Relaxed structures: P-3m1 MgBr2(0001) on P-3m1 TiS2(0001)

7 cells of MgBr2(0001) on 9 of TiS2(0001), with [1-540] along [11-20]; the film is strained by +1.2% and +1.2% in the plane and −0.2% along its normal. The learned potential PET-MAD placed the film on the substrate, for up to three pairs of terminations. DFT then relaxed up to 6 Å on each side of the interface, with the rest of the substrate held and the rest of the film rigid, and the same atoms of each slab alone.

The interface (42 Br, 21 Mg, 72 S and 36 Ti atoms), relaxed in r2SCAN+rVV10:
171
Lattice="10.2365 0 0 -5.1183 8.8651 0 0 0 51.84" pbc="T T F"
S 1.704 0.979 6.568
S 5.116 0.979 6.568
S 8.529 0.979 6.568
S -0.002 3.934 6.568
S 3.41 3.934 6.568
S 6.822 3.934 6.568
S -1.708 6.889 6.568
S 1.704 6.889 6.568
S 5.116 6.889 6.568
Ti 1.701 2.942 7.979
Ti 5.113 2.942 7.979
Ti 8.525 2.942 7.979
Ti -0.005 5.897 7.979
Ti 3.407 5.897 7.979
Ti 6.819 5.897 7.979
Ti -1.711 8.852 7.979
Ti 1.701 8.852 7.979
Ti 5.113 8.852 7.979
S -0.002 1.965 9.383
S 3.41 1.965 9.383
S 6.823 1.965 9.383
S -1.708 4.92 9.383
S 1.704 4.92 9.383
S 5.117 4.92 9.383
S -3.414 7.875 9.383
S -0.002 7.875 9.383
S 3.41 7.875 9.383
S 1.706 0.985 12.293
S 5.118 0.985 12.293
S 8.53 0.985 12.293
S 0 3.94 12.293
S 3.412 3.94 12.293
S 6.824 3.94 12.293
S -1.706 6.895 12.293
S 1.706 6.895 12.293
S 5.118 6.895 12.293
Ti 0 0 13.7
Ti 3.412 0 13.7
Ti 6.824 0 13.7
Ti -1.706 2.955 13.7
Ti 1.706 2.955 13.7
Ti 5.118 2.955 13.7
Ti -3.412 5.91 13.7
Ti 0 5.91 13.7
Ti 3.412 5.91 13.7
S 0 1.97 15.107
S 3.412 1.97 15.107
S 6.824 1.97 15.107
S -1.706 4.925 15.107
S 1.706 4.925 15.107
S 5.118 4.925 15.107
S -3.412 7.88 15.107
S 0 7.88 15.107
S 3.412 7.88 15.107
S 1.706 0.985 18.017
S 5.118 0.985 18.017
S 8.53 0.985 18.017
S 0 3.94 18.017
S 3.412 3.94 18.017
S 6.824 3.94 18.017
S -1.706 6.895 18.017
S 1.706 6.895 18.017
S 5.118 6.895 18.017
Ti 0 0 19.424
Ti 3.412 0 19.424
Ti 6.824 0 19.424
Ti -1.706 2.955 19.424
Ti 1.706 2.955 19.424
Ti 5.118 2.955 19.424
Ti -3.412 5.91 19.424
Ti 0 5.91 19.424
Ti 3.412 5.91 19.424
S 0 1.97 20.831
S 3.412 1.97 20.831
S 6.824 1.97 20.831
S -1.706 4.925 20.831
S 1.706 4.925 20.831
S 5.118 4.925 20.831
S -3.412 7.88 20.831
S 0 7.88 20.831
S 3.412 7.88 20.831
S 1.705 0.995 23.746
S 5.114 0.987 23.745
S 8.527 0.994 23.747
S 6.827 3.945 23.733
S -0.004 3.953 23.747
S 3.401 3.951 23.733
S -1.701 6.909 23.746
S 1.695 6.913 23.746
S 5.117 6.914 23.734
Ti 5.113 2.96 25.132
Ti -3.4 5.911 25.134
Ti 3.419 5.934 25.133
Ti 0.008 0.015 25.154
Ti 3.405 0.014 25.165
Ti 6.82 0.007 25.164
Ti -1.704 2.951 25.151
Ti 1.702 2.978 25.15
Ti 0 5.92 25.167
S 5.117 4.937 26.518
S -0.004 1.982 26.569
S 3.404 1.992 26.556
S 6.81 1.983 26.554
S -1.714 4.926 26.557
S 1.713 4.944 26.556
S -3.412 7.883 26.558
S -0.003 7.892 26.577
S 3.42 7.891 26.558
Br 4.32 1.133 29.909
Br 7.972 2.411 29.911
Br 1.383 3.663 29.906
Br 5.037 4.938 29.939
Br -1.547 6.221 29.909
Br 2.103 7.464 29.907
Br -4.476 8.741 29.903
Mg 8.692 0.297 31.385
Mg 2.109 1.563 31.384
Mg 5.771 2.827 31.395
Mg -0.813 4.099 31.386
Mg 2.836 5.361 31.394
Mg -3.74 6.638 31.395
Mg -0.083 7.896 31.391
Br 6.504 0.716 32.873
Br -0.081 1.983 32.873
Br 3.572 3.244 32.873
Br 7.236 4.52 32.874
Br 0.649 5.781 32.874
Br 4.301 7.053 32.873
Br -2.276 8.321 32.873
Br 4.301 1.145 36.099
Br 7.957 2.412 36.099
Br 1.376 3.678 36.099
Br 5.032 4.944 36.099
Br -1.548 6.211 36.099
Br 2.108 7.477 36.099
Br -4.473 8.744 36.099
Mg 8.688 0.301 37.584
Mg 2.108 1.568 37.584
Mg 5.764 2.834 37.584
Mg -0.817 4.101 37.584
Mg 2.839 5.367 37.584
Mg -3.742 6.633 37.584
Mg -0.086 7.9 37.584
Br 6.494 0.723 39.068
Br -0.087 1.99 39.068
Br 3.569 3.256 39.068
Br 7.225 4.522 39.068
Br 0.644 5.789 39.068
Br 4.3 7.055 39.068
Br -2.281 8.322 39.068
Br 4.307 1.146 42.3
Br 7.963 2.413 42.3
Br 1.382 3.679 42.3
Br 5.038 4.945 42.3
Br -1.542 6.212 42.3
Br 2.114 7.478 42.3
Br -4.467 8.745 42.3
Mg 8.691 0.301 43.781
Mg 2.111 1.568 43.781
Mg 5.767 2.834 43.781
Mg -0.814 4.101 43.781
Mg 2.842 5.367 43.781
Mg -3.739 6.633 43.781
Mg -0.083 7.9 43.781
Br 6.5 0.725 45.272
Br -0.081 1.991 45.272
Br 3.575 3.257 45.272
Br 7.231 4.524 45.272
Br 0.65 5.79 45.272
Br 4.306 7.057 45.272
Br -2.275 8.323 45.272

The strained slab of P-3m1 MgBr2(0001) alone (42 Br and 21 Mg atoms), relaxed in r2SCAN+rVV10:
63
Lattice="10.2365 0 0 -5.1183 8.8651 0 0 0 28.8" pbc="T T F"
Br 4.304 1.143 6.713
Br 7.96 2.408 6.713
Br 1.377 3.675 6.713
Br 5.036 4.942 6.713
Br -1.546 6.209 6.713
Br 2.111 7.475 6.714
Br -4.47 8.741 6.712
Mg 8.69 0.301 8.202
Mg 2.108 1.568 8.201
Mg 5.765 2.835 8.201
Mg -0.818 4.101 8.201
Mg 2.84 5.364 8.204
Mg -3.741 6.634 8.201
Mg -0.085 7.901 8.202
Br 6.499 0.72 9.683
Br -0.084 1.988 9.682
Br 3.573 3.255 9.682
Br 7.228 4.521 9.682
Br 0.647 5.787 9.682
Br 4.305 7.053 9.683
Br -2.277 8.32 9.682
Br 4.301 1.145 12.915
Br 7.957 2.412 12.915
Br 1.376 3.678 12.915
Br 5.032 4.944 12.915
Br -1.548 6.211 12.915
Br 2.108 7.477 12.915
Br -4.473 8.744 12.915
Mg 8.688 0.301 14.399
Mg 2.108 1.568 14.399
Mg 5.764 2.834 14.399
Mg -0.817 4.101 14.399
Mg 2.839 5.367 14.399
Mg -3.742 6.633 14.399
Mg -0.086 7.9 14.399
Br 6.494 0.723 15.883
Br -0.087 1.99 15.883
Br 3.569 3.256 15.883
Br 7.225 4.522 15.883
Br 0.644 5.789 15.883
Br 4.3 7.055 15.883
Br -2.281 8.322 15.883
Br 4.307 1.146 19.116
Br 7.963 2.413 19.116
Br 1.382 3.679 19.116
Br 5.038 4.945 19.116
Br -1.542 6.212 19.116
Br 2.114 7.478 19.116
Br -4.467 8.745 19.116
Mg 8.691 0.301 20.596
Mg 2.111 1.568 20.596
Mg 5.767 2.834 20.596
Mg -0.814 4.101 20.596
Mg 2.842 5.367 20.596
Mg -3.739 6.633 20.596
Mg -0.083 7.9 20.596
Br 6.5 0.725 22.088
Br -0.081 1.991 22.088
Br 3.575 3.257 22.088
Br 7.231 4.524 22.088
Br 0.65 5.79 22.088
Br 4.306 7.057 22.088
Br -2.275 8.323 22.088
